Computed properties of Cs4HFBr2 (Cmmm)

This crystal was modelled from Cs2FI (P4/mbm; itself a randomly generated crystal) by replacing 50% of the F by H in an ordered pattern, then replacing I by Br.

How was it computed?
We optimised the atoms and lattice with plane-wave PBE in GPAW, keeping the symmetry. We then ran the hybrid PBE0@PBE (GPAW) on the result. For comparison we relaxed it with the machine-learned potential SevenNet-0.

Computing times, on virtual CPUs of a shared server
Method | k-points | One run
PBE (GPAW) | 3×3×6 | 2.3 min on 2 CPUs
PBE0@PBE (GPAW) | 2×2×3 | 68 s on 2 CPUs
SevenNet-0 | n/a | under 1 s on 1 CPU
One run is the wall time to compute the 8-atom cell from scratch, at fixed geometry with those k-points, plus any analysis of its bands, orbitals and charges, which differs between methods.

The formation energy's elemental references include the Br2 molecule.

Where are the atoms?
The crystal is orthorhombic (Cmmm). Its primitive cell in fractional coordinates:
a, b, c = 8.56, 8.56, 4.174 Å; α, β, γ = 90°, 90°, 93.09°
H 0 0.5 0
F 0.5 0 0
Br 0 0 0
Br 0.5 0.5 0
Cs 0.8207 0.6793 0.5
Cs 0.675 0.175 0.5
Cs 0.325 0.825 0.5
Cs 0.1793 0.3207 0.5

What does the calculation predict?
Method | Band gap (eV) | Formation energy (eV/atom) | Volume per atom (Å³) | Harmonic-mean electron mass (m_e)
PBE | 3.16 | −1.575 | 38.18 | 0.765
PBE0@PBE | 4.86 | n/a | n/a | n/a
SevenNet-0 | n/a | −1.574 | 40.13 | n/a

In PBE the gap is indirect; the valence edge is mainly H s. Local-orbital WC in the program SIESTA disagrees on the volume per atom, giving 33.89 Å³.

What is known of its stability?
At 0 K, SevenNet-0 finds it unstable, with imaginary vibration at the zone centre (down to 121i cm⁻¹).